Relaxed structures: P63/mmc Cr2AlC(0001) on Fm-3m CaO(100)

5 cells of Cr2AlC(0001) on 3 of CaO(100), with [1-100] along [001]; the film is strained by +1.8% and −2.0% in the plane and −0.1% along its normal. The learned potential PET-MAD placed the film on the substrate, for up to three pairs of terminations. DFT then relaxed up to 6 Å on each side of the interface, with the rest of the substrate held and the rest of the film rigid, and the same atoms of each slab alone.

The interface (10 Al, 10 C, 24 Ca, 20 Cr and 24 O atoms), relaxed in r2SCAN+rVV10:
88
Lattice="3.3892 3.3892 0 -6.7783 3.3892 0 0 0 43.2" pbc="T T F"
Ca -1.694 1.692 6.732
Ca -5.083 5.081 6.732
Ca -1.694 5.081 6.732
O -3.39 3.386 6.763
O -0.001 3.386 6.763
O -3.39 6.775 6.763
O -1.695 1.694 9.108
O 1.694 1.694 9.108
Ca -3.389 3.388 9.098
Ca 0.001 3.388 9.098
O -1.695 5.084 9.108
Ca -3.389 6.777 9.098
O 0 0 11.49
Ca -1.695 1.695 11.49
Ca 1.695 1.695 11.49
O -3.389 3.389 11.49
O 0 3.389 11.49
Ca -1.695 5.084 11.49
Ca 0 0 13.887
O -1.695 1.695 13.887
O 1.695 1.695 13.887
Ca -3.389 3.389 13.887
Ca 0 3.389 13.887
O -1.695 5.084 13.887
O 0 0 16.283
Ca -1.695 1.695 16.283
Ca 1.695 1.695 16.283
O -3.389 3.389 16.283
O 0 3.389 16.283
Ca -1.695 5.084 16.283
Ca 0 0 18.68
O -1.695 1.695 18.68
O 1.695 1.695 18.68
Ca -3.389 3.389 18.68
Ca 0 3.389 18.68
O -1.695 5.084 18.68
O 0.002 0.002 21.03
Ca -1.691 1.694 21.068
Ca 1.696 1.696 21.07
O -3.388 3.392 21.066
O 0.003 3.389 21.067
Ca -1.694 5.087 21.068
Ca 0.004 0.004 23.376
O -1.621 1.624 23.422
Ca -3.389 3.397 23.438
Ca 0.008 3.388 23.438
O -1.765 5.159 23.42
O 1.696 1.697 23.5
Cr -5.073 5.092 25.664
Cr -1.172 1.19 25.81
Cr -2.205 5.608 25.808
Cr -2.98 3.006 26.108
Cr -0.392 3.809 26.106
C 2.866 2.87 26.618
C 0.163 2.145 26.823
C -4.64 3.556 26.829
C -2.578 1.46 27.127
C -1.935 4.208 27.128
Cr 0.564 0.571 27.848
Cr 1.358 3.21 27.933
Cr -3.57 4.754 27.942
Cr -1.396 2.568 28.114
Cr -0.832 5.392 28.118
Al -0.953 1.005 30.09
Al 1.701 1.713 30.08
Al -3.009 3.157 30.102
Al -0.24 3.774 30.101
Al -2.394 5.838 30.089
Cr 0.584 0.593 32.163
Cr -1.45 2.626 32.163
Cr 1.262 3.304 32.163
Cr -3.483 4.66 32.163
Cr -0.772 5.338 32.163
C -2.588 1.49 33.246
C 0.124 2.168 33.246
C 2.835 2.846 33.246
C -4.621 3.523 33.246
C -1.91 4.201 33.246
Cr -1.011 1.033 34.304
Cr 1.7 1.71 34.304
Cr -3.045 3.066 34.304
Cr -0.333 3.744 34.304
Cr -2.367 5.777 34.304
Al 0.567 0.579 36.475
Al -1.466 2.613 36.475
Al 1.245 3.291 36.475
Al -3.5 4.646 36.475
Al -0.789 5.324 36.475

The strained slab of P63/mmc Cr2AlC(0001) alone (10 Al, 10 C and 20 Cr atoms), relaxed in r2SCAN+rVV10:
40
Lattice="3.3892 3.3892 0 -6.7783 3.3892 0 0 0 24" pbc="T T F"
Cr -1.001 1.032 6.744
Cr 1.71 1.71 6.744
Cr -3.035 3.066 6.744
Cr -0.323 3.743 6.744
Cr -2.357 5.777 6.744
C -2.577 1.492 7.75
C 0.135 2.17 7.75
C 2.846 2.848 7.75
C -4.61 3.525 7.75
C -1.899 4.203 7.75
Cr 0.585 0.59 8.844
Cr -1.448 2.624 8.844
Cr 1.263 3.301 8.844
Cr -3.482 4.657 8.844
Cr -0.771 5.335 8.844
Al -0.972 1.063 10.925
Al 1.74 1.741 10.925
Al -3.005 3.097 10.925
Al -0.294 3.775 10.925
Al -2.327 5.808 10.925
Cr -1.441 2.624 13
Cr 1.271 3.302 13
Cr -6.186 3.98 13
Cr -3.474 4.657 13
Cr -0.763 5.335 13
C -2.579 1.488 14.083
C 0.133 2.165 14.083
C 2.844 2.843 14.083
C -4.612 3.521 14.083
C -1.901 4.199 14.083
Cr -1.002 1.03 15.141
Cr -3.036 3.064 15.141
Cr -0.324 3.742 15.141
Cr -5.069 5.097 15.141
Cr -2.358 5.775 15.141
Al 0.576 0.577 17.312
Al -1.457 2.611 17.312
Al 1.254 3.289 17.312
Al -3.491 4.644 17.312
Al -0.78 5.322 17.312

The interface (10 Al, 10 C, 24 Ca, 20 Cr and 24 O atoms), relaxed in r2SCAN+rVV10:
88
Lattice="3.3892 3.3892 0 -6.7783 3.3892 0 0 0 44.8" pbc="T T F"
Ca -1.694 1.692 7.237
Ca -5.083 5.081 7.237
Ca -1.694 5.081 7.237
O -3.39 3.386 7.268
O -0.001 3.386 7.268
O -3.39 6.775 7.268
O -1.695 1.694 9.613
O 1.694 1.694 9.613
Ca -3.389 3.388 9.603
Ca 0.001 3.388 9.603
O -1.695 5.084 9.613
Ca -3.389 6.777 9.603
O 0 0 11.995
Ca -1.695 1.695 11.995
Ca 1.695 1.695 11.995
O -3.389 3.389 11.995
O 0 3.389 11.995
Ca -1.695 5.084 11.995
Ca 0 0 14.392
O -1.695 1.695 14.392
O 1.695 1.695 14.392
Ca -3.389 3.389 14.392
Ca 0 3.389 14.392
O -1.695 5.084 14.392
O 0 0 16.788
Ca -1.695 1.695 16.788
Ca 1.695 1.695 16.788
O -3.389 3.389 16.788
O 0 3.389 16.788
Ca -1.695 5.084 16.788
Ca 0 0 19.185
O -1.695 1.695 19.185
O 1.695 1.695 19.185
Ca -3.389 3.389 19.185
Ca 0 3.389 19.185
O -1.695 5.084 19.185
Ca 1.697 1.696 21.529
O 0.002 0.002 21.604
Ca -1.693 1.691 21.567
O -3.427 3.424 21.572
O 0.035 3.351 21.571
Ca -1.698 5.085 21.567
O -1.682 1.67 23.795
O -1.719 5.096 23.796
Ca -3.33 3.322 24.003
Ca -0.066 3.447 24.003
Ca -6.771 3.395 24.054
O -5.068 5.098 24.51
Al 1.709 1.716 26.378
Al -0.94 1.046 27.135
Al -2.349 5.839 27.135
Al -3.065 3.088 27.169
Al -0.294 3.714 27.166
Cr 0.595 0.599 29.189
Cr -1.458 2.622 29.182
Cr 1.269 3.297 29.178
Cr -3.489 4.667 29.176
Cr -0.778 5.33 29.182
C -2.583 1.478 30.244
C 0.132 2.171 30.249
C 2.851 2.857 30.243
C -1.92 4.204 30.245
C -4.613 3.526 30.25
Cr -1 1.038 31.323
Cr 1.716 1.722 31.324
Cr -3.041 3.067 31.32
Cr -0.328 3.744 31.321
Cr -2.359 5.785 31.325
Al 0.563 0.566 33.396
Al -1.471 2.599 33.396
Al 1.24 3.277 33.396
Al -3.504 4.633 33.396
Al -0.793 5.311 33.396
Cr -1.009 1.03 35.498
Cr 1.703 1.708 35.498
Cr -3.042 3.063 35.498
Cr -0.331 3.741 35.498
Cr -2.364 5.775 35.498
C -2.586 1.487 36.594
C 0.125 2.165 36.594
C 2.837 2.843 36.594
C -4.62 3.52 36.594
C -1.908 4.198 36.594
Cr 0.584 0.588 37.609
Cr -1.449 2.622 37.609
Cr 1.262 3.3 37.609
Cr -3.483 4.655 37.609
Cr -0.771 5.333 37.609

The strained slab of P63/mmc Cr2AlC(0001) alone (10 Al, 10 C and 20 Cr atoms), relaxed in r2SCAN+rVV10:
40
Lattice="3.3892 3.3892 0 -6.7783 3.3892 0 0 0 24" pbc="T T F"
Al -0.98 1.049 6.81
Al -3.013 3.083 6.81
Al -0.302 3.761 6.81
Al -5.047 5.116 6.81
Al -2.335 5.794 6.81
Cr 0.588 0.591 8.882
Cr -1.445 2.624 8.882
Cr 1.266 3.302 8.882
Cr -3.479 4.658 8.882
Cr -0.768 5.336 8.882
C -2.578 1.491 9.954
C 0.133 2.169 9.954
C 2.844 2.847 9.954
C -4.612 3.525 9.954
C -1.901 4.202 9.954
Cr -0.999 1.037 11.028
Cr 1.712 1.715 11.028
Cr -3.032 3.071 11.028
Cr -0.321 3.748 11.028
Cr -2.355 5.782 11.028
Al -1.467 2.599 13.102
Al 1.245 3.277 13.102
Al -6.212 3.954 13.102
Al -3.5 4.632 13.102
Al -0.789 5.31 13.102
Cr -1.004 1.029 15.204
Cr 1.707 1.707 15.204
Cr -3.038 3.063 15.204
Cr -0.327 3.741 15.204
Cr -2.36 5.774 15.204
C -2.582 1.486 16.3
C 0.129 2.164 16.3
C 2.841 2.842 16.3
C -4.615 3.52 16.3
C -1.904 4.198 16.3
Cr 0.589 0.588 17.316
Cr -1.445 2.621 17.316
Cr 1.266 3.299 17.316
Cr -3.478 4.655 17.316
Cr -0.767 5.333 17.316
